Relaxed surfaces of GeTi2O6 (I41/amd)

Miller indices refer to the conventional cell with roughly a = 3.8 Å, c = 28.2 Å. A slab's termination, or an adsorbate's site, needn't be the most stable one. Unless it was free, the lattice is the bulk crystal's, which may come from another functional.

A (103) slab (6 Ge, 36 O and 12 Ti atoms), relaxed in r2SCAN+rVV10:
54
Lattice="3.7182 0 0 -1.8591 15.4467 0 0 0 23.9633" pbc="T T F"
O 0 9.009 7.361
O 1.859 14.01 7.378
O 1.859 3.881 7.456
O 1.859 0.769 7.906
Ti 0 0.189 8.133
O 0 5.894 8.141
O 1.859 11.164 8.125
Ge 1.859 5.421 8.347
Ti 0 10.617 8.263
O 1.859 7.265 8.653
Ti 0 7.82 8.745
O 0 2.147 8.81
Ti 1.859 2.614 8.796
O 0 12.561 8.798
Ge 1.859 12.933 8.884
O 0 9.593 9.726
O 1.859 14.688 9.717
O 1.859 4.445 9.821
O 1.859 2.305 10.837
O 0 7.404 10.773
O 1.859 12.501 10.76
Ge 1.859 3.991 11.639
Ti 1.859 14.301 11.641
Ti 0 9.167 11.693
O 0 14.708 11.741
O 0 4.371 11.754
O 1.859 9.641 11.751
O 0 0.743 12.222
O 1.859 5.81 12.213
O 0 11.08 12.209
Ti 1.859 1.15 12.322
Ti 0 6.284 12.271
Ge 1.859 11.459 12.325
O 1.859 13.146 13.126
O 1.859 2.949 13.204
O 0 8.046 13.191
O 1.859 11.006 14.142
O 1.859 0.763 14.246
O 0 5.858 14.238
Ge 1.859 2.518 15.079
O 0 2.889 15.165
Ti 0 7.631 15.218
Ti 1.859 12.837 15.167
O 0 13.304 15.153
O 1.859 8.186 15.311
Ge 1.859 10.03 15.616
Ti 0 4.833 15.7
O 1.859 4.287 15.839
O 0 9.557 15.823
Ti 0 15.262 15.83
O 1.859 14.681 16.057
O 1.859 11.57 16.507
O 1.859 1.44 16.586
O 0 6.441 16.602

A (100) slab (12 Ge, 72 O and 24 Ti atoms), relaxed in r2SCAN+rVV10:
108
Lattice="3.7182 0 0 0 28.8093 0 0 0 23.9956" pbc="T T F"
O 0 7.462 7.143
O 0 17.146 7.073
O 1.859 18.866 7.073
O 1.859 28.549 7.143
O 1.859 8.971 7.163
O 0 11.237 7.239
O 1.859 24.775 7.239
O 0 27.041 7.163
O 0 1.829 7.383
O 1.859 5.374 7.383
Ge 0 0.079 7.526
Ge 1.859 7.123 7.526
Ti 0 9.461 7.493
Ti 1.859 16.778 7.513
Ti 0 19.233 7.513
Ti 1.859 26.551 7.493
O 1.859 14.935 7.641
O 0 21.077 7.641
Ti 0 11.826 9.01
Ti 1.859 24.186 9.01
Ti 0 2.387 9.149
Ti 1.859 4.816 9.149
O 1.859 12.297 9.072
O 0 23.714 9.072
O 1.859 2.834 9.23
O 0 4.368 9.23
O 0 9.767 9.25
O 0 13.766 9.226
Ge 1.859 14.16 9.214
Ge 0 21.852 9.214
O 1.859 22.245 9.226
O 1.859 26.245 9.25
O 0 0.244 9.299
O 1.859 6.958 9.299
O 1.859 16.919 9.26
O 0 19.093 9.26
O 1.859 14.851 10.882
O 0 21.161 10.882
O 0 11.47 10.975
O 1.859 24.541 10.975
O 0 1.832 11.053
O 1.859 5.371 11.053
Ti 1.859 16.867 11.092
Ti 0 19.145 11.092
Ge 0 0.036 11.164
Ge 1.859 7.167 11.164
O 0 7.557 11.244
O 1.859 28.454 11.244
O 1.859 9.054 11.253
Ti 0 9.527 11.253
O 0 17.206 11.277
O 1.859 18.806 11.277
Ti 1.859 26.484 11.253
O 0 26.958 11.253
O 1.859 2.801 12.719
O 0 4.401 12.719
Ti 0 12.08 12.743
O 1.859 12.553 12.742
O 0 23.459 12.742
Ti 1.859 23.932 12.743
O 0 14.05 12.751
Ge 1.859 14.44 12.831
Ge 0 21.571 12.831
O 1.859 21.962 12.751
Ti 0 2.462 12.904
Ti 1.859 4.74 12.904
O 1.859 16.236 12.942
O 0 19.775 12.942
O 0 10.137 13.021
O 1.859 25.875 13.021
O 0 0.446 13.114
O 1.859 6.756 13.114
O 0 2.514 14.735
O 1.859 4.688 14.735
O 0 11.84 14.746
O 1.859 14.649 14.696
O 0 21.363 14.696
O 1.859 24.172 14.746
Ge 1.859 7.447 14.781
O 0 7.841 14.77
Ti 1.859 16.791 14.846
O 0 17.239 14.766
O 1.859 18.773 14.766
Ti 0 19.22 14.846
O 1.859 28.171 14.77
Ge 0 28.565 14.781
O 1.859 9.31 14.924
O 0 26.702 14.924
Ti 0 9.781 14.986
Ti 1.859 26.23 14.986
O 0 0.53 16.354
O 1.859 6.672 16.354
Ti 0 2.374 16.483
Ti 1.859 4.829 16.483
Ti 0 12.146 16.503
Ge 1.859 14.484 16.469
Ge 0 21.528 16.469
Ti 1.859 23.865 16.503
O 1.859 16.233 16.612
O 0 19.778 16.612
O 0 10.37 16.757
O 1.859 12.636 16.833
O 0 23.375 16.833
O 1.859 25.642 16.757
O 1.859 2.741 16.923
O 0 4.461 16.923
O 0 14.145 16.852
O 1.859 21.867 16.852

A (101) slab (6 Ge, 36 O and 12 Ti atoms), relaxed in r2SCAN+rVV10:
54
Lattice="3.7182 0 0 -1.8591 14.5241 0 0 0 25.3225" pbc="T T F"
O 1.859 5.393 7.354
O 0 7.516 7.463
O 1.859 9.005 7.687
Ge 1.859 7.121 7.78
Ti 0 9.498 8.059
O 0 11.298 8.063
O 1.859 2.534 8.506
O 0 0.242 8.586
Ti 0 2.013 8.867
Ti 1.859 4.531 8.979
O 0 4.077 9.124
O 1.859 6.601 9.481
O 0 9.559 9.819
Ti 0 11.701 9.891
O 1.859 12.185 10.013
O 0 13.661 10.262
Ge 1.859 14.086 10.307
O 0 1.516 10.638
O 1.859 4.794 11.019
Ge 1.859 6.627 11.347
O 0 7.017 11.419
O 1.859 8.506 11.626
Ti 0 8.968 11.726
O 0 10.968 11.756
O 1.859 14.219 12.189
Ti 0 1.667 12.572
O 1.859 2.086 12.564
O 0 3.629 12.759
Ti 1.859 4.048 12.75
O 1.859 6.02 13.134
O 0 9.272 13.567
Ti 0 11.271 13.597
O 1.859 11.734 13.697
O 0 13.222 13.904
Ge 1.859 13.613 13.976
O 0 0.921 14.304
O 1.859 4.199 14.685
Ge 1.859 6.154 15.016
O 0 6.578 15.06
O 1.859 8.055 15.309
Ti 0 8.539 15.431
O 0 10.681 15.503
O 1.859 13.638 15.842
O 1.859 1.638 16.199
Ti 0 1.184 16.343
Ti 1.859 3.702 16.455
O 1.859 5.473 16.737
O 0 3.182 16.816
O 0 8.942 17.26
Ti 0 10.742 17.264
Ge 1.859 13.119 17.543
O 1.859 11.235 17.635
O 0 12.723 17.859
O 0 0.322 17.969

A (116) slab (10 Ge, 60 O and 20 Ti atoms), relaxed in r2SCAN+rVV10:
90
Lattice="5.2584 0 0 0 16.4228 0 0 0 25.8686" pbc="T T F"
O 1.09 4.112 7.282
O 0.224 12.324 7.282
O 5.185 1.394 7.392
O 0.353 6.915 7.446
O 1.388 9.606 7.392
O 0.962 15.127 7.446
Ti 0.112 2.906 8.314
Ge 0.975 5.537 8.284
Ti 1.202 11.117 8.314
Ge 0.34 13.749 8.284
Ti 1.086 0.282 8.387
Ti 0.228 8.494 8.387
O 1.474 2.175 9.213
O 4.885 4.783 9.189
O 5.099 10.387 9.213
O 1.688 12.994 9.189
O 2.306 5.697 9.414
O 4.267 13.909 9.414
O 2.709 0.05 9.542
O 3.864 8.261 9.542
O 1.236 8.032 9.696
O 0.079 16.243 9.696
O 4.061 2.67 9.82
O 2.511 10.881 9.82
Ti 2.666 1.653 10.633
Ti 2.633 7.177 10.558
Ti 3.907 9.865 10.633
Ti 3.94 15.388 10.558
Ge 4.051 4.292 10.734
Ge 2.522 12.504 10.734
O 3.962 6.004 11.412
O 2.611 14.215 11.412
O 2.65 3.486 11.591
O 3.923 11.697 11.591
O 3.771 0.617 11.748
O 2.802 8.828 11.748
O 1.238 1.544 11.966
O 0.092 4.12 11.957
O 1.369 6.87 12.044
O 0.076 9.755 11.966
O 1.223 12.331 11.957
O 5.204 15.082 12.044
Ge 1.36 3.16 12.934
Ti 5.251 5.904 12.918
Ge 5.213 11.372 12.934
Ti 1.322 14.115 12.918
Ti 5.251 0.417 12.95
Ti 1.322 8.628 12.95
O 5.204 7.662 13.825
O 1.369 15.873 13.825
O 0.092 2.201 13.912
O 1.238 4.777 13.903
O 1.223 10.413 13.912
O 0.076 12.988 13.903
O 3.771 5.704 14.121
O 2.802 13.916 14.121
O 2.65 2.835 14.278
O 3.923 11.046 14.278
O 3.962 0.317 14.456
O 2.611 8.528 14.456
Ge 4.051 2.029 15.135
Ge 2.522 10.24 15.135
Ti 2.666 4.668 15.235
Ti 3.907 12.879 15.235
Ti 3.94 7.355 15.311
Ti 2.633 15.567 15.311
O 4.061 3.651 16.048
O 2.511 11.863 16.048
O 0.079 6.501 16.173
O 1.236 14.712 16.173
O 2.709 6.271 16.327
O 3.864 14.482 16.327
O 2.306 0.624 16.455
O 4.267 8.835 16.455
O 4.885 1.538 16.68
O 1.474 4.146 16.656
O 1.688 9.75 16.68
O 5.099 12.357 16.656
Ti 1.086 6.039 17.481
Ti 0.228 14.25 17.481
Ge 0.975 0.784 17.584
Ti 0.112 3.415 17.554
Ge 0.34 8.995 17.584
Ti 1.202 11.626 17.554
O 0.962 7.617 18.423
O 0.353 15.828 18.423
O 5.185 4.927 18.477
O 1.388 13.138 18.477
O 1.09 2.208 18.587
O 0.224 10.42 18.587
